Relaxed structures from a DFT study of interstitial H in amorphous Ga-Zn oxide (Ga:Zn = 1:1)

They can include metastable forms and reference structures, such as a clean host or a free molecule. Learned potentials proposed many of the starting structures, and made any amorphous part.

A periodic cell (Ga36HO90Zn36, charge +1), relaxed in r2SCAN:
163
Lattice="12.6973 0 0 0 12.6973 0 0 0 12.6973" pbc="T T T"
O 7.944 0.975 0.021
Zn 7.075 7.261 0.107
O 0.465 7.246 0.241
Zn 6.775 2.53 0.461
O 5.437 0.808 0.63
Zn 3.447 1.139 0.697
O 7.293 11.26 0.917
O 2.95 11.984 0.926
Ga 0.589 5.509 0.958
Zn 12.029 8.775 1.218
O 10.31 12.462 1.35
O 7.934 8.479 1.375
H 5.487 0.435 1.532
O 5.863 6.234 1.512
Ga 8.468 12.618 1.515
Ga 11.299 1.459 1.598
Zn 10.075 4.648 1.572
Zn 1.237 11.69 1.689
O 3.12 8.152 1.789
O 0.424 1.557 1.966
O 7.064 3.394 2.148
O 1.889 4.77 2.107
O 11.836 5.372 2.109
Ga 6.95 9.825 2.13
O 0.595 9.925 2.115
Zn 1.806 2.879 2.297
O 8.695 5.819 2.336
O 10.307 2.852 2.354
O 10.771 8.002 2.517
O 3.358 1.802 2.554
Ga 6.953 5.18 2.575
Zn 4.704 7.412 2.642
Ga 8.983 7.634 2.641
Ga 1.842 8.833 2.878
O 7.787 0.725 2.992
O 5.585 9.094 3.114
Ga 11.787 6.712 3.355
O 0.889 7.283 3.375
O 8.004 10.636 3.387
O 4.899 11.935 3.419
Ga 7.377 2.393 3.644
Ga 2.036 5.807 3.62
O 1.823 12.301 3.722
Ga 3.573 0.469 3.801
O 11.218 0.817 3.817
Zn 0.445 1.006 3.891
Zn 6.73 12.107 3.937
O 3.705 6.361 4.074
Ga 10.385 2.473 4.158
O 6.436 5.237 4.319
Zn 4.458 10.183 4.268
O 8.408 7.99 4.411
O 2.536 9.672 4.383
O 8.728 2.916 4.783
O 6.029 2.216 4.876
Zn 10.694 11.95 4.869
Ga 1.452 11.002 5.005
O 1.466 2.086 5.11
O 1.123 5.143 5.051
O 11.259 6.495 5.063
Ga 8.186 9.863 5.07
O 12.388 10.956 5.312
Zn 7.226 6.608 5.391
O 11.477 3.293 5.462
O 9.955 10.206 5.469
O 3.868 0.525 5.649
Zn 5.642 3.978 5.558
O 7.19 11.528 5.712
Ga 0.624 3.559 5.767
Zn 9.801 7.509 5.837
Ga 3.895 6.446 5.908
O 9.761 0.469 6.125
Zn 0.385 6.698 6.14
Zn 5.627 0.798 6.209
O 5.522 7.266 6.254
O 4.569 10.026 6.322
Zn 10.54 4.898 6.416
O 8.805 5.93 6.432
Ga 11.476 9.755 6.502
Zn 2.299 1.121 6.594
Zn 8.033 2.769 6.634
O 2.362 7.117 6.62
O 4.173 4.75 6.759
O 7.611 9.016 6.752
O 1.848 11.665 6.828
Zn 10.958 1.744 6.883
Ga 8.301 12.406 6.878
O 12.663 8.44 7.027
Ga 5.795 8.884 7.095
O 6.743 4.061 7.323
O 7.115 1.095 7.425
O 9.783 3.201 7.481
Ga 3.392 10.771 7.518
O 12.595 1.026 7.56
O 0.964 3.683 7.571
O 11.818 5.912 7.611
O 10.155 8.402 7.595
O 11.413 10.986 7.885
Ga 0.238 11.964 7.887
Zn 8.076 5.542 8.118
Ga 5.38 4.971 8.229
Ga 8.749 9.445 8.193
Zn 2.809 3.672 8.273
Ga 2.383 7.736 8.318
O 8.531 11.275 8.26
O 2.685 1.638 8.444
Ga 11.685 7.625 8.532
O 2.561 9.536 8.595
O 4.426 11.852 8.604
Zn 0.475 2.261 8.927
O 6.466 6.29 8.878
Zn 0.062 5.024 9.031
O 5.858 9.105 8.964
O 3.87 6.911 9.131
Ga 9.699 3.267 9.301
Zn 6.998 1.166 9.413
Ga 3.714 0.573 9.543
O 4.334 4.127 9.497
O 1.153 6.912 9.467
O 8.868 4.836 9.708
O 0.497 11.652 9.725
Zn 11.182 10.581 9.783
Zn 5.581 10.801 9.837
O 8.771 1.816 9.906
O 11.486 3.431 9.867
Ga 5.488 7.497 9.862
O 12.243 8.97 9.906
O 1.683 4.267 9.971
O 9.197 9.529 10.015
Zn 1.323 9.835 10.077
O 5.212 1.485 10.186
O 11.206 6.56 10.183
Zn 8.684 11.434 10.196
Zn 2.753 5.88 10.37
O 6.97 12.138 10.495
O 0.714 1.794 10.811
Ga 4.757 3.086 10.969
Ga 9.716 5.814 11.003
O 10.346 11.996 11.021
O 2.797 12.474 10.967
Zn 12.678 7.447 11.102
Ga 0.947 0.03 11.166
Zn 9.501 1.137 11.53
Ga 1.703 3.23 11.466
O 5.562 7.281 11.643
Ga 11.527 3.406 11.741
Zn 9.577 8.721 11.73
O 2.351 9.519 11.692
O 8.726 7.076 11.823
O 5.097 10.897 11.75
O 3.282 2.61 12.075
O 5.853 3.896 12.146
Ga 3.324 11.008 12.135
O 2.989 5.973 12.248
O 10.25 4.607 12.304
Ga 6.374 12.187 12.268
O 11.025 1.828 12.473
O 0.411 4.049 12.503
Zn 4.855 5.603 12.594
Ga 11.104 11.491 12.645
Zn 2.573 7.837 12.679
O 10.884 9.685 12.668
O 0.169 12.013 12.665

A periodic cell (Ga36HO90Zn36, charge +1), relaxed in HSE06:
163
Lattice="12.6973 0 0 0 12.6973 0 0 0 12.6973" pbc="T T T"
O 7.941 0.972 0.02
Zn 7.093 7.26 0.103
O 0.46 7.239 0.238
Zn 6.771 2.531 0.466
O 5.444 0.796 0.63
Zn 3.461 1.14 0.707
O 7.293 11.259 0.924
O 2.946 11.985 0.911
Ga 0.583 5.51 0.961
Zn 12.016 8.777 1.226
O 10.306 12.476 1.342
O 7.931 8.475 1.387
H 5.498 0.427 1.528
O 5.868 6.231 1.511
Ga 8.466 12.622 1.507
Ga 11.299 1.473 1.598
Zn 10.076 4.655 1.574
Zn 1.246 11.662 1.676
O 3.106 8.148 1.806
O 0.414 1.591 1.975
O 1.88 4.782 2.114
O 11.836 5.381 2.11
Ga 6.951 9.82 2.132
O 0.596 9.912 2.122
O 7.066 3.396 2.153
Zn 1.814 2.891 2.31
O 8.691 5.824 2.336
O 10.311 2.858 2.36
O 10.767 7.994 2.525
O 3.356 1.801 2.559
Ga 6.954 5.181 2.572
Zn 4.701 7.409 2.639
Ga 8.98 7.635 2.647
Ga 1.835 8.825 2.895
O 7.78 0.725 2.978
O 5.575 9.1 3.099
Ga 11.786 6.712 3.361
O 0.884 7.281 3.396
O 8 10.625 3.39
O 4.896 11.94 3.432
Ga 7.382 2.388 3.641
Ga 2.031 5.808 3.629
O 1.824 12.302 3.725
Ga 3.571 0.47 3.805
O 11.217 0.819 3.817
Zn 0.446 1.008 3.881
Zn 6.736 12.101 3.924
O 3.699 6.357 4.082
Ga 10.39 2.471 4.157
O 6.44 5.246 4.311
Zn 4.453 10.181 4.265
O 8.408 7.994 4.414
O 2.528 9.68 4.386
O 8.732 2.897 4.779
O 6.039 2.221 4.874
Zn 10.699 11.949 4.873
Ga 1.451 11.008 5.007
O 1.449 2.087 5.117
O 1.118 5.134 5.051
O 11.255 6.494 5.062
Ga 8.194 9.867 5.073
O 12.391 10.95 5.307
Zn 7.227 6.612 5.391
O 11.473 3.289 5.466
Zn 5.644 3.986 5.544
O 9.962 10.195 5.471
O 3.868 0.545 5.646
O 7.202 11.534 5.702
Ga 0.617 3.559 5.774
Zn 9.799 7.506 5.839
Ga 3.899 6.45 5.911
O 9.763 0.464 6.127
Zn 0.383 6.698 6.141
Zn 5.63 0.812 6.203
O 5.519 7.279 6.249
O 4.57 10.028 6.33
Zn 10.538 4.902 6.418
O 8.802 5.932 6.44
Ga 11.486 9.758 6.501
Zn 2.298 1.121 6.59
Zn 8.038 2.766 6.633
O 2.367 7.111 6.626
O 4.182 4.757 6.75
O 7.611 9.032 6.756
O 1.845 11.661 6.83
Zn 10.953 1.742 6.883
Ga 8.301 12.41 6.872
O 12.657 8.437 7.026
Ga 5.797 8.888 7.095
O 6.742 4.053 7.317
O 7.119 1.09 7.426
O 9.783 3.199 7.492
Ga 3.386 10.76 7.521
O 12.584 1.022 7.578
O 0.962 3.68 7.574
O 11.818 5.917 7.611
O 10.16 8.405 7.594
O 11.429 10.983 7.882
Ga 0.243 11.968 7.895
Zn 8.065 5.532 8.123
Ga 5.38 4.952 8.22
Ga 8.768 9.46 8.177
O 8.547 11.284 8.248
Zn 2.806 3.659 8.286
Ga 2.383 7.728 8.32
O 2.687 1.63 8.442
Ga 11.686 7.628 8.528
O 2.547 9.526 8.583
O 4.408 11.838 8.614
Zn 0.468 2.262 8.933
O 6.45 6.281 8.861
Zn 0.065 5.026 9.026
O 5.846 9.097 8.961
O 3.862 6.916 9.142
Ga 9.699 3.27 9.307
Zn 7 1.165 9.417
Ga 3.709 0.567 9.54
O 4.34 4.115 9.488
O 1.153 6.906 9.466
O 8.876 4.841 9.71
O 0.495 11.651 9.729
Zn 11.191 10.582 9.779
Zn 5.577 10.795 9.839
O 8.768 1.83 9.918
O 11.483 3.433 9.875
Ga 5.487 7.487 9.852
O 12.245 8.965 9.906
O 1.688 4.259 9.973
O 9.199 9.539 9.999
Zn 1.326 9.832 10.075
O 5.203 1.484 10.172
O 11.201 6.563 10.177
Zn 8.686 11.439 10.181
Zn 2.747 5.88 10.374
O 6.971 12.132 10.5
O 0.715 1.789 10.814
Ga 4.749 3.077 10.963
Ga 9.721 5.816 11.003
O 10.341 11.994 11.027
O 2.79 12.468 10.958
Zn 12.676 7.435 11.095
Ga 0.946 0.027 11.167
Zn 9.504 1.139 11.536
Ga 1.698 3.224 11.465
O 5.593 7.272 11.626
Ga 11.528 3.415 11.745
Zn 9.588 8.733 11.705
O 2.355 9.524 11.693
O 8.752 7.083 11.83
O 5.096 10.899 11.751
O 3.275 2.603 12.066
O 5.844 3.881 12.137
Ga 3.326 11.011 12.126
O 3.006 5.987 12.243
O 10.254 4.613 12.302
Ga 6.378 12.176 12.27
O 11.024 1.843 12.478
O 0.415 4.06 12.494
Zn 4.871 5.608 12.584
Ga 11.101 11.498 12.648
Zn 2.568 7.841 12.695
O 10.883 9.695 12.671
O 0.163 12.02 12.665

A periodic cell (Ga36HO90Zn36, charge +1), relaxed in r2SCAN:
163
Lattice="12.6973 0 0 0 12.6973 0 0 0 12.6973" pbc="T T T"
O 8.053 1.038 0.083
Zn 7.064 7.247 0.103
O 5.445 1.049 0.213
O 0.447 7.257 0.242
Zn 6.722 2.516 0.459
Zn 3.679 1.105 0.836
Ga 0.58 5.519 0.933
O 7.268 11.311 0.928
O 2.997 11.974 0.989
Zn 12.027 8.774 1.217
O 7.939 8.5 1.341
O 10.341 12.467 1.381
Ga 11.277 1.472 1.508
Zn 10.071 4.648 1.55
O 5.866 6.234 1.505
Ga 8.469 12.647 1.529
Zn 1.256 11.614 1.603
O 3.117 8.135 1.798
O 0.391 1.546 1.925
Zn 1.772 2.874 2.052
O 7.087 3.394 2.143
O 1.893 4.77 2.065
O 11.837 5.362 2.1
Ga 6.949 9.852 2.105
O 0.582 9.918 2.151
O 10.333 2.842 2.338
O 8.699 5.827 2.312
O 10.768 7.997 2.508
Ga 6.96 5.175 2.559
Zn 4.722 7.409 2.634
Ga 8.974 7.646 2.618
O 3.276 1.817 2.651
Ga 1.845 8.82 2.885
O 7.879 0.709 3.075
O 5.6 9.088 3.104
Ga 11.779 6.706 3.341
O 0.887 7.269 3.364
O 8.027 10.616 3.369
Ga 7.406 2.391 3.631
Ga 2.059 5.81 3.573
O 4.902 11.881 3.621
Ga 3.588 0.414 3.811
Zn 0.431 0.912 3.78
O 1.831 12.293 3.797
O 11.243 0.816 3.941
Zn 6.767 12.1 3.95
Ga 10.399 2.471 4.14
O 3.716 6.354 4.071
O 6.452 5.258 4.307
Zn 4.478 10.098 4.331
O 8.418 7.98 4.397
O 2.529 9.637 4.405
H 2.302 2.419 4.662
O 8.757 2.929 4.779
O 6.067 2.256 4.877
Zn 10.672 11.937 4.929
O 1.179 5.156 5.037
Ga 1.456 10.959 5.043
O 1.455 2.172 5.072
O 11.28 6.5 5.06
Ga 8.203 9.842 5.059
Zn 7.229 6.633 5.378
O 9.987 10.154 5.442
O 12.407 11.003 5.435
O 11.489 3.296 5.456
O 3.778 0.794 5.646
Zn 5.684 4.018 5.564
O 7.227 11.432 5.708
Ga 0.558 3.678 5.817
Zn 9.809 7.505 5.836
Ga 3.9 6.435 5.913
Zn 0.401 6.735 6.115
O 9.729 0.427 6.199
Zn 5.548 0.929 6.231
O 5.523 7.272 6.237
Zn 10.512 4.896 6.435
O 8.803 5.932 6.429
O 4.571 9.994 6.367
Ga 11.453 9.736 6.545
Zn 8.037 2.729 6.622
O 2.368 7.12 6.619
Zn 2.213 1.016 6.723
O 4.191 4.742 6.764
O 7.642 8.951 6.767
Zn 10.964 1.706 6.861
O 1.889 11.629 6.856
Ga 8.247 12.358 6.91
O 12.683 8.45 7.042
Ga 5.825 8.864 7.114
O 12.684 0.997 7.445
O 7.074 1.068 7.402
O 6.753 4.03 7.351
O 9.799 3.178 7.457
O 0.979 3.643 7.576
O 11.846 5.89 7.58
O 10.177 8.388 7.615
Ga 3.408 10.718 7.584
O 11.364 10.98 7.921
Ga 0.215 11.911 7.859
Zn 8.048 5.543 8.106
Ga 8.745 9.407 8.226
Zn 2.807 3.637 8.34
Ga 5.372 4.916 8.269
Ga 2.37 7.721 8.326
O 8.477 11.232 8.298
O 2.627 1.617 8.516
Ga 11.726 7.605 8.538
O 2.54 9.512 8.64
O 4.426 11.832 8.634
Zn 0.447 2.223 8.919
O 6.441 6.274 8.875
O 5.871 9.101 8.98
Zn 0.029 5.024 9.06
O 3.854 6.92 9.145
Ga 9.687 3.259 9.276
Zn 6.983 1.164 9.411
O 1.122 6.904 9.448
Ga 3.711 0.555 9.569
O 4.295 4.148 9.56
O 8.884 4.841 9.679
O 0.501 11.659 9.7
O 11.485 3.406 9.83
Zn 11.149 10.555 9.816
O 8.768 1.802 9.859
Ga 5.478 7.492 9.866
O 12.238 8.966 9.925
Zn 5.607 10.798 9.878
O 5.181 1.569 10.018
O 1.644 4.268 9.979
O 9.187 9.501 10.051
Zn 1.31 9.846 10.117
O 11.236 6.51 10.167
Zn 8.635 11.399 10.242
Zn 2.773 5.843 10.366
O 6.954 12.17 10.531
O 0.698 1.784 10.8
Ga 4.755 3.033 11.043
Ga 9.718 5.812 10.987
O 10.324 11.975 11.026
O 2.798 12.457 10.989
Zn 12.68 7.44 11.103
Ga 0.954 0.023 11.151
Zn 9.477 1.13 11.495
Ga 1.703 3.209 11.458
O 5.547 7.304 11.647
Ga 11.533 3.404 11.705
O 2.322 9.553 11.745
O 8.724 7.057 11.824
Zn 9.53 8.728 11.8
O 5.111 10.865 11.782
O 3.253 2.633 12.14
O 5.862 3.964 12.117
O 2.971 5.999 12.245
Ga 3.35 11.02 12.167
O 10.264 4.603 12.283
Ga 6.299 12.265 12.309
O 11.039 1.813 12.402
O 0.408 4.022 12.516
Zn 4.845 5.605 12.568
O 0.169 11.988 12.64
Zn 2.59 7.854 12.671
O 10.87 9.691 12.688
Ga 11.088 11.498 12.653

A periodic cell (Ga36HO90Zn36, charge +1), relaxed in HSE06:
163
Lattice="12.6973 0 0 0 12.6973 0 0 0 12.6973" pbc="T T T"
O 8.049 1.033 0.08
Zn 7.086 7.244 0.096
O 5.45 1.037 0.21
O 0.44 7.245 0.24
Zn 6.714 2.514 0.46
Zn 3.69 1.09 0.84
Ga 0.566 5.517 0.941
O 7.266 11.31 0.931
O 2.997 11.961 0.98
Zn 12.013 8.773 1.225
O 7.936 8.496 1.35
O 10.335 12.479 1.373
Ga 11.278 1.481 1.51
O 5.872 6.235 1.501
Ga 8.464 12.649 1.522
Zn 10.068 4.65 1.551
Zn 1.26 11.58 1.573
O 3.1 8.131 1.813
O 0.384 1.576 1.931
Zn 1.788 2.883 2.065
O 7.085 3.395 2.146
O 1.878 4.782 2.073
O 11.83 5.37 2.106
Ga 6.95 9.848 2.103
O 0.583 9.906 2.155
O 10.337 2.844 2.344
O 8.694 5.831 2.308
O 10.763 7.99 2.516
O 3.281 1.813 2.648
Ga 6.959 5.176 2.553
Zn 4.718 7.41 2.627
Ga 8.971 7.645 2.622
Ga 1.837 8.813 2.902
O 7.867 0.709 3.06
O 5.584 9.103 3.082
Ga 11.775 6.706 3.349
O 0.88 7.268 3.383
O 8.023 10.606 3.368
Ga 7.412 2.388 3.626
Ga 2.053 5.812 3.582
O 4.895 11.902 3.658
Ga 3.582 0.431 3.83
Zn 0.437 0.922 3.77
O 1.836 12.305 3.82
O 11.248 0.817 3.94
Zn 6.771 12.092 3.941
Ga 10.406 2.466 4.14
O 3.708 6.353 4.073
O 6.456 5.271 4.296
Zn 4.472 10.106 4.325
O 8.418 7.984 4.397
O 2.522 9.646 4.406
H 2.303 2.416 4.701
O 8.762 2.911 4.773
O 6.077 2.265 4.873
Zn 10.684 11.933 4.932
O 1.173 5.15 5.038
Ga 1.456 10.968 5.046
O 1.444 2.179 5.078
O 11.274 6.499 5.061
Ga 8.215 9.845 5.057
Zn 7.23 6.638 5.378
O 9.997 10.14 5.445
O 12.41 10.987 5.424
O 11.487 3.292 5.462
Zn 5.686 4.03 5.547
O 3.77 0.848 5.652
O 7.246 11.432 5.698
Ga 0.552 3.68 5.825
Zn 9.805 7.504 5.839
Ga 3.905 6.444 5.909
Zn 0.4 6.734 6.115
O 9.735 0.421 6.197
Zn 5.546 0.958 6.229
O 5.521 7.29 6.226
Zn 10.509 4.9 6.437
O 8.799 5.934 6.438
O 4.572 10.001 6.373
Ga 11.466 9.736 6.543
Zn 8.04 2.728 6.619
O 2.375 7.118 6.62
Zn 2.203 1.013 6.733
O 4.203 4.755 6.746
O 7.645 8.964 6.769
Zn 10.96 1.704 6.861
O 1.885 11.628 6.862
Ga 8.249 12.361 6.9
O 12.68 8.445 7.043
Ga 5.829 8.872 7.112
O 6.749 4.023 7.343
O 7.078 1.063 7.401
O 12.676 0.992 7.466
O 9.798 3.176 7.467
O 0.975 3.637 7.58
O 11.849 5.892 7.579
O 10.184 8.391 7.614
Ga 3.404 10.709 7.588
O 11.383 10.973 7.918
Ga 0.222 11.913 7.876
Zn 8.038 5.528 8.112
Ga 8.764 9.421 8.209
Ga 5.367 4.906 8.253
Ga 2.372 7.713 8.324
O 8.497 11.24 8.283
Zn 2.797 3.62 8.358
O 2.623 1.606 8.526
Ga 11.728 7.605 8.534
O 2.527 9.504 8.628
O 4.407 11.821 8.647
Zn 0.437 2.226 8.93
O 6.426 6.266 8.855
O 5.859 9.095 8.974
Zn 0.025 5.026 9.061
O 3.85 6.923 9.148
Ga 9.685 3.258 9.281
Zn 6.982 1.161 9.414
O 1.127 6.9 9.447
O 4.3 4.136 9.544
Ga 3.708 0.549 9.576
O 8.892 4.841 9.683
O 0.499 11.655 9.71
O 11.48 3.403 9.839
Zn 11.155 10.552 9.811
O 8.766 1.81 9.872
Ga 5.479 7.483 9.852
O 12.238 8.956 9.926
Zn 5.604 10.791 9.879
O 5.174 1.565 10.017
O 1.644 4.261 9.982
O 9.19 9.512 10.033
Zn 1.312 9.838 10.115
O 11.238 6.502 10.158
Zn 8.642 11.408 10.223
Zn 2.766 5.846 10.365
O 6.956 12.161 10.531
O 0.698 1.78 10.81
Ga 4.747 3.03 11.035
Ga 9.726 5.809 10.987
O 10.323 11.973 11.03
O 2.791 12.451 10.989
Zn 12.679 7.425 11.096
Ga 0.952 0.022 11.154
Zn 9.481 1.132 11.505
Ga 1.699 3.206 11.46
O 5.583 7.294 11.626
Ga 11.535 3.408 11.709
O 2.326 9.553 11.745
O 8.755 7.061 11.829
Zn 9.542 8.739 11.772
O 5.111 10.867 11.78
O 3.249 2.628 12.128
O 5.856 3.952 12.104
O 2.992 6.011 12.234
Ga 3.354 11.016 12.159
O 10.269 4.604 12.282
Ga 6.303 12.259 12.306
O 11.039 1.825 12.409
O 0.409 4.033 12.508
Zn 4.864 5.612 12.556
O 0.16 11.995 12.639
Zn 2.582 7.853 12.688
O 10.87 9.699 12.69
Ga 11.083 11.502 12.656

A periodic cell (Ga36HO90Zn36, charge +1), relaxed in r2SCAN:
163
Lattice="12.6973 0 0 0 12.6973 0 0 0 12.6973" pbc="T T T"
O 8.052 1.006 0.023
Zn 7.063 7.384 0.086
O 5.461 1.043 0.229
O 0.451 7.22 0.229
Zn 6.755 2.526 0.381
Zn 3.727 1.013 0.929
O 2.931 11.939 0.907
Ga 0.571 5.49 0.964
O 7.259 11.326 0.976
Zn 11.96 8.691 1.194
O 10.346 12.414 1.332
O 5.84 6.28 1.517
O 7.846 8.505 1.474
Zn 1.182 11.525 1.506
Ga 8.492 12.659 1.488
Ga 11.284 1.459 1.585
Zn 10.041 4.639 1.567
O 3.088 8.112 1.781
O 0.4 1.656 1.966
O 7.174 3.458 2.021
O 1.886 4.761 2.112
O 11.814 5.375 2.108
O 0.541 9.836 2.08
Ga 6.909 9.899 2.168
Zn 1.87 2.864 2.271
O 10.262 2.836 2.357
O 8.711 5.825 2.39
Ga 6.951 5.216 2.532
Ga 8.96 7.643 2.642
O 10.752 8.01 2.575
O 3.306 1.666 2.74
Zn 4.696 7.452 2.653
Ga 1.818 8.797 2.862
O 7.971 0.75 3.046
O 5.49 9.197 3.092
H 2.387 12.679 3.312
Ga 11.76 6.694 3.376
O 0.867 7.272 3.422
Ga 7.416 2.443 3.505
O 7.978 10.614 3.49
O 1.548 12.232 3.549
Ga 2.021 5.796 3.627
O 5.04 12.126 3.624
O 11.182 0.81 3.792
Zn 0.384 1.121 3.868
Zn 6.914 12.175 4.03
Ga 4.444 1.117 4.099
O 3.684 6.36 4.089
Ga 10.309 2.439 4.162
Zn 4.439 10.357 4.216
O 6.439 5.217 4.29
O 2.548 9.725 4.317
O 5.829 2.319 4.45
O 8.416 7.959 4.45
O 8.641 2.882 4.811
Zn 10.686 11.941 4.834
Ga 1.416 10.973 4.964
O 1.468 2.067 5.118
O 1.107 5.127 5.061
O 11.246 6.451 5.092
Ga 8.187 9.784 5.113
O 12.368 10.923 5.283
O 11.448 3.272 5.441
Zn 7.204 6.578 5.38
Zn 5.643 3.947 5.521
O 9.922 10.243 5.506
Ga 0.6 3.54 5.758
O 4.097 0.738 5.88
Ga 3.861 6.419 5.925
Zn 9.804 7.475 5.878
O 7.146 11.577 5.874
O 9.787 0.477 6.111
Zn 0.346 6.681 6.151
O 5.478 7.282 6.208
O 4.585 10.131 6.298
Zn 10.499 4.878 6.434
O 8.766 5.93 6.459
Ga 11.446 9.752 6.517
Zn 2.374 1.159 6.566
O 2.328 7.098 6.646
Zn 8.009 2.659 6.686
O 1.888 11.699 6.735
Zn 5.613 12.652 6.743
O 4.164 4.718 6.756
O 7.561 9.016 6.772
Zn 10.958 1.768 6.881
O 12.639 8.43 7.026
Ga 8.425 12.373 6.978
Ga 5.735 8.882 7.055
O 6.72 4.001 7.271
O 7.18 1.011 7.511
O 12.6 1.071 7.533
O 9.763 3.207 7.479
Ga 3.355 10.74 7.515
O 0.974 3.689 7.557
O 10.152 8.436 7.609
O 11.728 5.911 7.682
O 11.467 11.049 7.827
Ga 0.29 12.018 7.801
Zn 8.038 5.556 8.139
Ga 5.379 4.857 8.235
Ga 8.687 9.374 8.236
Zn 2.823 3.644 8.278
Ga 2.282 7.737 8.34
O 8.703 11.22 8.332
O 2.623 1.615 8.461
O 4.507 11.892 8.472
Ga 11.686 7.649 8.574
O 2.475 9.558 8.569
O 6.379 6.272 8.826
Zn 0.515 2.243 8.932
Zn 0.126 4.987 8.948
O 5.694 9.119 8.911
O 3.758 6.972 9.188
Ga 9.727 3.298 9.303
O 0.963 6.94 9.421
Ga 3.747 0.586 9.501
Zn 7.066 1.175 9.484
O 4.299 4.138 9.543
O 8.861 4.854 9.709
Zn 11.312 10.809 9.733
O 0.527 11.731 9.657
Ga 5.432 7.502 9.832
O 8.837 1.835 9.908
O 11.513 3.477 9.856
O 12.205 9.093 9.906
Zn 5.63 10.78 9.875
O 5.216 1.562 10.012
O 1.681 4.266 9.972
O 8.652 9.276 10.068
Zn 1.305 9.887 10.106
O 10.929 6.91 10.319
Zn 8.598 11.21 10.312
Zn 2.83 5.79 10.38
O 6.97 12.143 10.521
O 0.731 1.809 10.822
O 2.836 12.4 10.873
Ga 4.749 3.021 11.039
O 10.284 11.896 11.008
Ga 1.009 0.052 11.144
Ga 9.631 5.775 11.087
Zn 12.631 7.506 11.111
Zn 9.78 8.521 11.427
Zn 9.549 1.094 11.502
Ga 1.735 3.238 11.494
O 5.566 7.323 11.611
Ga 11.557 3.37 11.73
O 2.346 9.515 11.687
O 5.129 10.861 11.765
O 3.275 2.596 12.139
O 5.883 3.97 12.068
O 8.782 7.008 12.071
Ga 3.361 10.989 12.113
O 3.01 5.968 12.248
O 10.259 4.54 12.302
Ga 6.321 12.263 12.309
O 11.079 1.779 12.448
O 0.416 4.057 12.492
Zn 4.9 5.626 12.564
O 10.876 9.593 12.595
Ga 11.079 11.399 12.631
O 0.152 11.95 12.56
Zn 2.568 7.816 12.659
